Relaxed structures from a DFT study of a Si dangling bond (backed by two O and one Si) near the interface of SiO2 on Si(110)

They can include metastable forms and reference structures, such as a clean host or a free molecule. Learned potentials proposed many of the starting structures, and made any amorphous part.

A reaction's end (H6O73Si152), relaxed in HSE06:
231
Lattice="10.8886 0 0 0 11.5491 0 -0.1241 0.8352 31.0585" pbc="T T T"
Si 1.529 4.098 0.544
Si 1.504 0.318 0.637
Si 7.928 2.17 0.644
Si 7.958 6.089 0.646
Si 2.87 6.054 0.68
Si 1.438 7.903 0.692
Si 2.725 9.871 0.732
Si 6.626 0.221 0.848
Si 2.911 2.202 0.783
Si 8.06 9.933 0.816
Si 6.672 4.141 0.864
Si 6.683 8.04 0.869
Si 9.504 2.206 2.446
Si 0.03 4.121 2.44
Si 0.011 0.303 2.507
Si 9.517 6.043 2.457
Si -0.009 7.961 2.562
Si 9.542 9.913 2.623
Si 4.071 6.043 2.702
Si 3.996 9.888 2.713
Si 5.347 0.254 2.778
Si 4.057 2.211 2.801
Si 5.402 4.125 2.797
Si 5.38 7.996 2.786
Si 1.293 0.285 4.515
Si 8.185 2.199 4.459
Si 1.286 4.13 4.478
Si 8.189 6.044 4.463
Si 1.297 7.967 4.537
Si 6.82 0.274 4.585
Si 2.635 2.21 4.623
Si 6.837 4.124 4.608
Si 2.652 6.046 4.559
Si 6.83 7.972 4.604
Si 2.634 9.9 4.592
Si 8.181 9.902 4.558
Si 9.499 2.198 6.423
Si 10.848 4.128 6.427
Si 9.496 6.052 6.43
Si 5.423 0.279 6.483
Si 10.853 0.277 6.459
Si 4.057 2.205 6.495
Si 5.43 4.125 6.494
Si 4.057 6.045 6.459
Si 5.424 7.971 6.493
Si 10.854 7.97 6.473
Si 4.056 9.9 6.476
Si 9.506 9.899 6.491
Si 1.343 0.274 8.377
Si 6.772 0.275 8.405
Si 2.699 2.202 8.406
Si 8.133 2.2 8.354
Si 1.336 4.125 8.353
Si 6.775 4.125 8.412
Si 2.703 6.047 8.383
Si 8.13 6.052 8.358
Si 1.345 7.971 8.385
Si 6.768 7.974 8.42
Si 2.705 9.898 8.405
Si 8.129 9.898 8.398
Si 4.053 2.199 10.327
Si 9.502 2.196 10.273
Si -0.031 4.127 10.274
Si 5.414 4.124 10.328
Si 4.056 6.049 10.311
Si 9.501 6.054 10.274
Si -0.018 7.973 10.308
Si 5.416 7.974 10.347
Si 4.055 9.897 10.338
Si 9.508 9.894 10.304
Si -0.025 11.821 10.299
Si 5.413 11.823 10.325
Si 2.676 2.198 12.23
Si 8.139 2.194 12.196
Si 1.325 4.13 12.203
Si 6.786 4.126 12.235
Si 2.691 6.052 12.224
Si 8.144 6.053 12.2
Si 1.33 7.976 12.246
Si 8.155 9.895 12.228
Si 1.327 11.814 12.233
Si 6.787 11.81 12.232
Si 6.785 7.982 12.268
Si 2.694 9.898 12.264
Si 4.072 2.183 14.117
Si 9.514 2.189 14.099
Si -0.033 4.122 14.124
Si 5.41 4.117 14.146
Si 4.076 6.068 14.127
Si 9.498 6.061 14.117
Si 5.416 11.819 14.146
Si -0.021 7.974 14.181
Si 5.413 7.99 14.196
Si 4.036 9.9 14.211
Si 9.495 9.885 14.162
Si -0.029 11.812 14.16
Si 1.46 4.109 15.947
Si 8.196 2.196 16.029
Si 6.789 4.103 16.047
Si 2.704 6.078 16.02
Si 8.091 6.058 15.996
Si 8.073 9.896 16.043
Si 2.768 2.165 16.052
Si 2.654 9.878 16.15
Si 1.331 11.843 16.093
Si 6.772 11.841 16.064
Si 1.265 7.963 16.162
Si 6.704 7.98 16.173
Si 0.177 4.209 17.849
Si 9.53 5.982 17.82
Si 9.639 2.341 17.916
Si 9.417 9.936 17.939
Si 4.116 2.18 17.992
Si 5.453 4.11 17.996
Si 4.015 5.981 17.963
Si 5.427 11.78 18.006
Si 10.814 11.81 18
Si 5.289 7.922 18.141
Si 10.746 7.991 18.103
Si 3.967 9.939 18.135
O 8.61 2.762 19.137
O 8.606 5.508 19.116
H 3.206 2.195 19.176
O 1.009 4.329 19.284
O 3.079 5.956 19.312
O 8.525 10.134 19.318
O 6.381 11.695 19.346
O 6.38 4.129 19.365
O 0.799 11.552 19.392
O 3.049 10.187 19.519
O 6.117 7.666 19.561
Si 7.962 4.142 19.694
Si 1.894 5.335 20.205
Si 7.422 10.849 20.24
Si 1.764 10.698 20.338
Si 10.793 7.734 20.523
O 1.006 6.528 20.815
O 1.037 9.308 20.987
Si 6.164 8.16 21.091
O 6.682 9.689 21.088
O 8.264 4.133 21.258
O 8.074 11.889 21.293
O 2.527 4.511 21.436
O 1.961 11.509 21.707
O 4.688 8.162 21.775
H 0.896 9.445 21.935
O 7.054 7.198 22.061
O 3.101 2.117 22.375
O 4.971 3.968 22.364
Si 3.373 3.705 22.514
Si 8.728 4.576 22.716
Si 7.704 0.807 22.793
O 6.619 1.992 22.822
O 9.226 6.119 22.816
Si 2.093 1.004 22.942
O 9.956 3.67 23.211
Si 8.165 7.266 23.253
O 0.712 1.672 23.443
Si 6.093 3.4 23.395
Si 4.51 8.302 23.374
O 8.475 8.861 23.44
O 9.046 1.223 23.566
O 7.379 4.358 23.606
O 7.023 11.13 23.561
O 3.307 9.307 23.707
Si 10.202 2.265 23.967
O 2.95 4.066 24.045
O 4.114 6.858 24.002
O 5.886 8.858 24.025
Si 7.27 9.683 24.187
O 2.698 11.761 24.217
O 0.864 9.964 24.413
Si 2.44 10.239 24.7
O 5.343 3.264 24.834
O 7.876 6.855 24.821
H 0.384 9.232 24.801
Si 3.896 3.796 25.34
Si 3.617 6.691 25.537
O 10.106 2.53 25.569
O 2.017 6.959 25.655
O 7.625 9.912 25.745
O 10.308 7.164 25.94
O 9.091 4.889 26.13
O 4.008 5.227 26.096
Si 8.826 6.481 26.077
O 2.861 9.982 26.243
H 6.724 0.707 26.259
O 3.242 2.683 26.294
O 4.388 7.837 26.361
Si 9.469 3.443 26.745
Si 0.824 7.029 26.741
Si 6.793 10.883 26.756
O 5.311 10.291 26.901
Si 4.09 9.274 27.039
O 8.138 2.814 27.427
O 8.133 7.033 27.425
O 1.382 1.293 27.601
Si 2.655 2.273 27.731
O 0.9 5.756 27.696
O 1.023 8.304 27.698
O 10.496 3.585 27.989
O 7.49 10.85 28.212
O 9.873 12.012 28.369
O 2.187 3.62 28.5
O 9.698 9.418 28.515
O 3.762 1.49 28.614
Si 0.809 4.452 28.617
O 3.888 8.919 28.605
O 7.37 4.961 28.72
Si 7.455 3.367 28.791
Si 7.413 6.557 28.786
Si 0.548 12.112 28.774
O 5.938 2.845 28.874
O 5.907 7.149 28.864
Si 0.369 9.175 28.873
O 1.122 10.606 28.935
Si 8.931 10.794 28.891
Si 4.761 8.006 29.628
Si 4.808 2.06 29.704
O 8.304 2.934 30.112
O 8.284 6.987 30.095
O 0.678 1.315 30.2
O 0.571 4.85 30.164
O 0.487 8.507 30.333
O 3.746 7.023 30.42
O 8.821 10.874 30.491
O 5.526 0.899 30.564
H 3.541 10.705 30.648
O 3.996 3.028 30.711
O 5.514 8.995 30.653
H 5.583 5.032 30.796
